Relaxed surfaces of Ta4O9 (C2/c)

Miller indices refer to the conventional cell with roughly a = 23.9 Å, b = 4.9 Å, c = 5.6 Å, beta = 109.8°. A slab's termination, or an adsorbate's site, needn't be the most stable one. Unless it was free, the lattice is the bulk crystal's, which may come from another functional.

A (31-1) slab (54 O and 24 Ta atoms), relaxed in r2SCAN:
78
Lattice="7.4311 0 0 0.3972 11.6627 0 0 0 26.479" pbc="T T F"
O 4.786 8.65 7.079
O 5.836 6.096 7.983
O 7.044 3.412 8.401
Ta 5.199 7.888 8.554
O 7.235 8.161 8.672
O 0.91 0.671 8.837
O 3.368 6.883 8.997
O 1.047 5.721 9.099
O 2.241 9.529 9.159
Ta 6.57 5.054 9.314
Ta 1.508 7.772 9.281
O 4.738 4.152 9.406
O 2.009 3.041 9.46
O 5.721 1.311 9.734
Ta 0.172 2.154 9.691
Ta 2.85 4.879 9.688
Ta 3.875 2.378 9.812
O 5.051 9.424 9.829
O 3.382 0.309 9.901
Ta 1.964 11.084 10.236
O 7.444 10.679 10.405
Ta 5.633 11.098 10.394
O 6.058 6.363 10.708
O 7.094 3.698 11.006
O 1.4 7.681 11.106
O 0.932 1.192 11.394
O 2.684 5.137 11.509
O 3.877 2.419 11.68
O 2.435 10.33 11.908
O 5.395 11.366 12.249
O 3.92 7.236 12.432
Ta 5.729 6.777 12.597
O 6.419 8.61 12.647
Ta 2.007 6.867 12.747
O 5.187 4.797 12.791
O 0.316 5.857 12.881
Ta 3.447 3.874 13.075
Ta 7.048 3.88 13.062
O 6.265 1.937 13.245
O 1.54 3.376 13.234
Ta 0.757 1.433 13.417
Ta 4.358 1.439 13.404
O 0.455 11.118 13.598
O 2.618 0.516 13.688
Ta 6.195 10.108 13.732
O 1.783 8.366 13.832
Ta 2.473 10.199 13.882
O 4.282 9.74 14.047
O 2.807 5.609 14.23
O 5.767 6.646 14.571
O 3.928 2.894 14.799
O 5.121 0.176 14.97
O 6.873 4.121 15.085
O 6.802 9.294 15.373
O 0.711 1.615 15.473
O 2.144 10.613 15.771
Ta 2.569 5.877 16.085
O 0.758 6.296 16.074
Ta 6.238 5.892 16.243
O 4.423 5.003 16.578
Ta 3.93 2.935 16.667
O 2.084 4.002 16.745
O 3.151 7.552 16.65
Ta 4.955 0.433 16.791
Ta 0.202 3.159 16.788
O 5.796 2.272 17.019
O 3.067 1.161 17.073
Ta 1.235 0.259 17.165
Ta 6.694 9.204 17.198
O 5.961 7.447 17.32
O 7.155 11.255 17.38
O 4.834 10.093 17.482
O 6.895 4.642 17.642
O 0.967 8.815 17.807
Ta 3.004 9.088 17.925
O 0.761 1.901 18.078
O 2.366 10.879 18.496
O 3.417 8.325 19.4

A (010) slab (90 O and 40 Ta atoms), relaxed in r2SCAN with the first 44 atoms held:
130
Lattice="5.6152 0 0 2.4473 22.6048 0 0 0 26.7655" pbc="T T F"
O 2.627 11.302 11.682
O 1.635 3.646 11.842
O 3.62 18.958 11.842
O 3.229 1.378 11.942
O 4.108 8.712 11.873
O 6.762 13.892 11.873
O 7.641 21.227 11.942
O 5.73 6.293 12.014
O 5.14 16.312 12.014
O 2.922 6.293 12.317
O 2.333 16.312 12.317
O 0.421 1.378 12.39
O 4.834 21.227 12.39
O 4.442 3.646 12.49
O 1.301 8.712 12.459
O 3.954 13.892 12.459
O 6.428 18.958 12.49
O 5.435 11.302 12.65
Ta 2.66 4.471 13.29
Ta 2.595 18.134 13.29
Ta 4.555 1.744 13.408
Ta 5.092 9.558 13.357
Ta 5.778 13.047 13.357
Ta 6.315 20.86 13.408
Ta 1.372 6.831 13.475
Ta 3.883 15.773 13.475
O 4.211 0 14.115
O 2.731 2.59 14.307
O 5.204 7.656 14.276
O 5.666 14.949 14.276
O 2.524 20.015 14.307
O 1.109 5.01 14.448
O 3.61 9.924 14.375
O 1.645 12.68 14.375
O 4.146 17.595 14.448
O 3.917 5.01 14.751
O 6.418 9.924 14.824
O 4.453 12.68 14.824
O 6.954 17.595 14.751
O 5.538 2.59 14.892
O 2.396 7.656 14.923
O 2.858 14.949 14.923
O 5.332 20.015 14.892
O 1.404 0 15.084
O 0.754 1.875 7.418
O 3.942 3.242 7.398
O 2.353 5.875 7.449
O 2.902 16.73 7.449
O 6.928 19.363 7.398
O 4.501 20.73 7.418
O 6.45 8.475 7.504
O 4.421 14.13 7.504
O 5.435 11.302 7.742
O 4.211 0 8.311
Ta 4.885 1.821 8.313
Ta 5.985 20.784 8.313
Ta 2.714 4.23 8.461
Ta 2.541 18.375 8.461
Ta 1.257 6.957 8.591
Ta 5.28 9.612 8.643
Ta 5.59 12.993 8.643
Ta 3.998 15.648 8.591
O 0.982 5.029 9.334
O 5.074 7.511 9.269
O 5.796 15.094 9.269
O 4.273 17.576 9.334
O 3.572 9.8 9.416
O 1.683 12.805 9.416
O 2.569 2.577 9.468
O 2.686 20.028 9.468
O 3.827 4.993 9.762
O 7.043 17.612 9.762
O 5.496 2.544 9.991
O 2.348 7.56 9.963
O 6.423 9.911 10.026
O 4.447 12.694 10.026
O 2.906 15.045 9.963
O 5.374 20.061 9.991
O 1.404 0 10.172
Ta 4.167 6.729 10.876
Ta 6.703 15.876 10.876
Ta 1.722 1.722 10.965
Ta 5.462 4.467 10.991
Ta 2.431 9.525 11.046
Ta 2.823 13.08 11.046
Ta 5.408 18.138 10.991
Ta 3.533 20.883 10.965
Ta 1.6 1.777 15.719
Ta 3.655 20.828 15.719
Ta 4.185 6.836 15.774
Ta 2.309 9.581 15.8
Ta 2.945 13.024 15.8
Ta 6.685 15.769 15.774
Ta 5.479 4.574 15.89
Ta 5.391 18.031 15.89
O 2.627 11.302 16.593
O 3.223 1.391 16.739
O 7.647 21.213 16.739
O 1.683 3.742 16.803
O 4.15 8.758 16.774
O 6.72 13.847 16.774
O 3.572 18.862 16.803
O 5.819 6.309 17.004
O 5.051 16.295 17.004
O 0.46 1.503 17.35
O 1.462 8.725 17.297
O 3.793 13.879 17.297
O 4.795 21.102 17.35
O 3.049 6.273 17.432
O 2.206 16.331 17.432
O 4.573 3.792 17.496
O 6.297 18.813 17.496
Ta 4.366 1.691 18.122
Ta 6.504 20.914 18.122
Ta 2.775 4.345 18.175
Ta 2.48 18.259 18.175
Ta 1.318 7.073 18.304
Ta 3.937 15.532 18.304
Ta 4.761 9.482 18.452
O 5.435 11.302 18.455
Ta 6.109 13.123 18.452
O 4.211 0 19.023
O 3.197 2.827 19.261
O 1.679 5.427 19.316
O 3.278 9.428 19.348
O 1.977 13.177 19.348
O 3.576 17.177 19.316
O 7.673 19.777 19.261
O 5.705 8.061 19.368
O 5.165 14.544 19.368

A (110) slab (54 O and 24 Ta atoms), relaxed in r2SCAN with the first 34 atoms held:
78
Lattice="5.6152 0 0 -1.584 11.5614 0 0 0 29.608" pbc="T T F"
O 4.442 2.984 11.82
O 0.115 5.671 11.912
O 2.922 5.608 12.208
Ta 4.555 0.931 12.318
O 4.108 8.066 12.283
O 2.627 10.639 12.641
Ta 2.66 3.622 12.776
O 1.301 7.943 12.856
O 2.731 1.569 13.374
Ta 1.372 5.89 13.454
O -0.18 10.435 13.588
O -0.077 1.446 13.946
Ta -0.524 8.581 13.912
O 1.109 3.905 14.021
O 3.917 3.841 14.317
O -0.411 6.528 14.41
Ta 1.747 0.43 14.646
O 2.396 6.392 15.043
O 3.61 8.725 14.984
Ta -0.148 3.071 15.336
O 0.802 8.63 15.423
O 1.645 11.419 15.565
Ta 4.179 5.417 15.652
O 1.635 2.096 15.945
O -1.163 11.325 16.003
Ta 2.284 8.058 16.341
O 4.442 1.96 16.578
O 0.115 4.647 16.671
O 2.922 4.583 16.967
O 4.108 7.042 17.042
Ta 2.971 11.468 17.076
O 2.627 9.614 17.4
Ta 2.66 2.597 17.534
O 1.301 6.919 17.614
O 2.411 6.047 7.601
O 0.754 8.808 7.956
O 2.896 2.408 8.527
Ta 2.181 4.159 8.505
Ta 1.32 7.116 8.673
O -0.189 11.443 8.768
O 0.55 2.95 9.01
O 0.686 5.346 9.159
Ta -0.353 9.65 9.367
O 3.692 4.769 9.638
O -0.52 7.544 9.615
Ta 1.769 1.446 9.823
O 3.542 9.689 10.134
O 2.357 7.399 10.206
Ta -0.163 4.074 10.582
O 3.193 0.88 10.849
O 0.805 9.686 10.772
Ta 4.143 6.353 10.872
O 0.34 0.826 11.119
O 1.625 3.124 11.247
Ta 2.428 9.046 11.659
O 2.771 0.566 18.106
Ta 1.343 4.762 18.162
O -0.153 9.403 18.292
Ta -0.373 7.581 18.577
O 5.503 0.351 18.77
O 1.014 2.866 18.779
O -0.459 5.451 19.181
O 3.85 2.855 19.334
Ta 0.166 11.037 19.359
O 3.612 7.733 19.662
O 2.289 5.266 19.819
Ta -0.048 1.854 20.247
O 0.754 7.471 20.236
O 1.722 10.31 20.167
Ta 4.093 4.54 20.379
O 1.592 1.025 20.591
O -0.926 10.105 20.788
Ta 2.463 7.134 20.952
O -0.237 3.467 21.296
O 4.653 0.693 21.524
Ta 3.026 10.341 21.472
O 3.583 5.765 21.799
O 2.615 8.576 22.206

A (100) slab (18 O and 8 Ta atoms), relaxed in r2SCAN with the first 10 atoms held:
26
Lattice="4.8674 0 0 0 5.6152 0 0 0 25.1461" pbc="T T F"
Ta 3.743 1.372 10.635
Ta 1.124 4.179 10.635
O 0.324 2.396 11.46
O 4.544 5.204 11.46
O 2.727 1.301 12.516
O 2.141 4.108 12.516
Ta 1.243 2.284 13.362
Ta 3.625 5.092 13.362
O 0.224 0.802 13.728
O 4.643 3.61 13.728
O 2.259 1.632 7.488
O 2.608 4.44 7.488
Ta 3.446 2.768 8.361
Ta 1.421 5.575 8.361
O 4.708 1.204 8.73
O 0.16 4.012 8.73
O 2.293 0.121 10.159
O 2.575 2.929 10.159
O 1.924 2.597 15.113
O 2.943 5.405 15.113
O 4.831 1.272 16.875
Ta 1.341 2.643 16.91
O 0.036 4.08 16.875
Ta 3.526 5.451 16.91
O 2.393 1.2 17.687
O 2.474 4.008 17.687
